Relaxed structures from a DFT study of one Bi atom on free-standing graphene with a six-atom hole (one ring) whose 6 rim atoms are replaced by O

They can include metastable forms and reference structures, such as a clean host or a free molecule. Learned potentials proposed many of the starting structures, and made any amorphous part.

A slab (BiC60O6, net moment 1 μB), relaxed in r2SCAN+rVV10:
67
Lattice="14.7285 0 0 -7.3642 12.7552 0 0 0 14" pbc="T T F"
O 2.461 1.412 5.637
O -0.011 2.839 5.631
C 3.646 0.702 5.746
C 11.086 0.706 5.749
O 12.28 1.417 5.74
C -1.218 3.51 5.748
C -0.001 7.081 5.748
C -1.234 7.797 5.748
C -3.707 9.227 5.747
C -1.241 9.223 5.745
C 1.238 9.225 5.749
C 3.706 9.225 5.749
C 6.152 9.249 5.747
C 8.575 9.252 5.746
C -2.467 9.929 5.746
C -0.001 9.932 5.747
C 2.464 9.932 5.749
O 7.362 9.931 5.743
C -4.934 9.955 5.739
C 4.931 9.954 5.745
O -4.915 11.344 5.722
O 4.917 11.343 5.737
C -3.719 12.049 5.744
C 3.722 12.054 5.747
C 6.123 0.71 5.779
C 8.604 0.71 5.764
C 4.887 1.402 5.781
C 7.365 1.423 5.771
C 9.841 1.405 5.759
C 4.9 2.833 5.777
C 7.366 2.831 5.763
C 9.829 2.83 5.764
C 12.292 2.806 5.755
C 3.677 3.536 5.843
C 6.13 3.542 5.762
C 8.605 3.539 5.763
C 11.069 3.534 5.766
C -1.232 4.935 5.777
C 3.68 4.945 5.812
C 1.221 4.955 5.835
C 6.133 4.964 5.768
C 8.598 4.967 5.764
C 11.055 4.953 5.771
C -2.45 5.659 5.778
C 0.001 5.662 5.766
C 2.439 5.661 5.807
C 4.91 5.666 5.775
C 7.367 5.686 5.763
C 9.817 5.671 5.766
C -2.453 7.091 5.764
C 2.45 7.087 5.767
C 4.913 7.1 5.762
C 7.366 7.101 5.759
C 9.814 7.101 5.762
C -3.69 7.808 5.759
C 1.23 7.796 5.754
C 3.689 7.807 5.758
C 6.133 7.824 5.755
C 8.593 7.824 5.757
C 0 11.34 5.754
C -2.477 11.355 5.751
C 2.477 11.355 5.75
C -1.241 12.052 5.762
C 1.24 12.051 5.757
C 2.448 2.763 6.013
C 1.165 3.505 6.012
Bi 1.707 2.974 8.369

A slab (BiC60O6, net moment 1 μB), relaxed in r2SCAN+rVV10:
67
Lattice="14.7285 0 0 -7.3642 12.7552 0 0 0 14" pbc="T T F"
C 3.642 0.704 5.743
C 6.122 0.707 5.748
C 8.604 0.707 5.745
C 11.084 0.704 5.738
O 2.445 1.412 5.735
C 4.886 1.402 5.747
C 7.363 1.42 5.748
C 9.84 1.402 5.743
O 12.281 1.412 5.73
O -0.001 2.825 5.732
C 2.43 2.803 5.743
C 4.897 2.828 5.75
C 9.829 2.828 5.745
C 12.296 2.803 5.739
C -1.213 3.507 5.739
C 1.21 3.507 5.742
C 3.656 3.531 5.749
C 8.603 3.536 5.749
C 11.07 3.531 5.744
C -1.231 4.933 5.743
C 1.228 4.933 5.745
C 11.053 4.95 5.746
C -2.451 5.657 5.745
C -0.001 5.656 5.744
C 2.448 5.657 5.748
C 9.815 5.668 5.749
C -2.454 7.088 5.746
C -0.001 7.072 5.744
C 2.451 7.088 5.747
C 4.913 7.099 5.749
C 7.363 7.1 5.749
C 9.812 7.099 5.748
C -3.692 7.806 5.746
C -1.235 7.791 5.744
C 1.232 7.791 5.745
C 3.689 7.806 5.747
C 6.134 7.822 5.747
C 8.592 7.822 5.747
C -3.708 9.224 5.744
C -1.241 9.219 5.744
C 1.239 9.219 5.743
C 3.705 9.224 5.743
C 6.151 9.249 5.741
C 8.575 9.249 5.742
C -2.467 9.927 5.744
C -0.001 9.928 5.744
C 2.465 9.927 5.742
O 7.363 9.931 5.734
C -4.935 9.952 5.741
C 4.932 9.953 5.739
O -4.919 11.343 5.733
C -0.001 11.335 5.745
O 4.916 11.343 5.73
C -2.479 11.353 5.744
C 2.476 11.353 5.741
C -1.242 12.048 5.746
C 1.239 12.048 5.744
C -3.723 12.051 5.741
C 3.72 12.051 5.737
C 7.363 2.828 5.75
C 6.123 3.536 5.751
C 3.673 4.95 5.75
C 6.129 4.964 5.752
C 8.596 4.964 5.75
C 4.911 5.668 5.752
C 7.363 5.684 5.751
Bi 0.002 0.009 8.27

A slab (BiC60O6, net moment 1 μB), relaxed in r2SCAN+rVV10:
67
Lattice="14.7285 0 0 -7.3642 12.7552 0 0 0 14" pbc="T T F"
Bi 0.001 0.002 5.733
C 3.642 0.704 8.259
C 6.122 0.707 8.254
C 8.604 0.707 8.254
C 11.084 0.704 8.259
O 2.445 1.412 8.267
C 4.886 1.402 8.256
C 7.363 1.42 8.254
C 9.84 1.401 8.256
O 12.281 1.412 8.267
O -0.001 2.824 8.267
C 2.43 2.802 8.259
C 4.897 2.828 8.255
C 7.363 2.827 8.254
C 9.829 2.828 8.256
C 12.296 2.802 8.259
C -1.213 3.506 8.259
C 1.211 3.506 8.259
C 3.656 3.531 8.256
C 6.123 3.535 8.255
C 8.603 3.535 8.255
C 11.07 3.531 8.256
C -1.23 4.933 8.255
C 1.228 4.932 8.255
C 3.673 4.949 8.254
C 11.053 4.949 8.254
C 6.129 4.964 8.254
C 8.596 4.963 8.255
C -2.451 5.656 8.253
C -0.001 5.655 8.254
C 2.448 5.656 8.253
C 4.911 5.667 8.254
C 7.363 5.683 8.255
C 9.815 5.667 8.254
C -2.453 7.087 8.252
C -0.001 7.071 8.252
C 2.451 7.087 8.252
C 4.913 7.098 8.254
C 7.363 7.099 8.256
C 9.812 7.098 8.254
C -3.692 7.805 8.253
C -1.235 7.791 8.252
C 1.232 7.791 8.252
C 3.689 7.805 8.253
C 6.134 7.822 8.256
C 8.592 7.822 8.256
C -3.708 9.224 8.255
C -1.241 9.219 8.252
C 1.239 9.219 8.252
C 3.706 9.224 8.255
C 6.151 9.248 8.259
C 8.575 9.248 8.259
C -2.467 9.927 8.254
C -0.001 9.927 8.252
C 2.465 9.927 8.254
O 7.363 9.93 8.267
C -4.934 9.952 8.259
C 4.932 9.952 8.259
O -4.919 11.342 8.267
C -0.001 11.335 8.252
O 4.917 11.343 8.266
C -2.479 11.353 8.255
C 2.476 11.353 8.255
C -1.242 12.048 8.253
C 1.24 12.048 8.253
C -3.723 12.051 8.259
C 3.72 12.051 8.259

A slab (C60O6), relaxed in r2SCAN+rVV10:
66
Lattice="14.7285 0 0 -7.3642 12.7552 0 0 0 14" pbc="T T F"
C 3.641 0.692 6.996
C 6.122 0.694 6.993
C 8.604 0.694 6.993
C 11.085 0.692 6.996
O 2.445 1.4 6.994
C 4.885 1.389 6.989
C 7.363 1.408 6.985
C 9.841 1.389 6.989
O 12.281 1.4 6.994
O -0.001 2.812 7.007
C 2.43 2.79 6.996
C 4.897 2.815 6.981
C 7.363 2.815 6.974
C 9.829 2.815 6.981
C 12.296 2.79 6.996
C -1.213 3.494 7.004
C 1.21 3.494 7.004
C 3.656 3.518 6.988
C 6.123 3.523 6.974
C 8.603 3.523 6.974
C 11.07 3.518 6.989
C -1.231 4.92 7.012
C 1.228 4.92 7.012
C 3.673 4.937 6.993
C 11.053 4.937 6.993
C 6.129 4.951 6.974
C 8.596 4.951 6.974
C -2.451 5.644 7.007
C -0.001 5.643 7.019
C 2.448 5.644 7.007
C 4.911 5.655 6.985
C 7.363 5.671 6.973
C 9.815 5.655 6.985
C -2.454 7.075 7.015
C -0.001 7.059 7.026
C 2.451 7.075 7.015
C 4.913 7.086 6.993
C 7.363 7.087 6.98
C 9.812 7.086 6.993
C -3.692 7.793 7.007
C -1.235 7.779 7.026
C 1.232 7.779 7.026
C 3.689 7.793 7.007
C 6.134 7.81 6.988
C 8.592 7.81 6.988
C -3.708 9.212 7.012
C -1.241 9.207 7.027
C 1.239 9.207 7.027
C 3.706 9.212 7.012
C 6.152 9.236 6.996
C 8.574 9.236 6.996
C -4.935 9.94 7.005
C -2.467 9.915 7.02
C -0.001 9.915 7.026
C 2.465 9.915 7.02
C 4.932 9.941 7.005
O 7.363 9.918 6.994
O -4.919 11.33 7.007
C -2.479 11.341 7.012
C -0.001 11.323 7.015
C 2.476 11.341 7.012
O 4.916 11.33 7.007
C -3.723 12.039 7.005
C -1.242 12.036 7.007
C 1.24 12.036 7.007
C 3.721 12.038 7.005
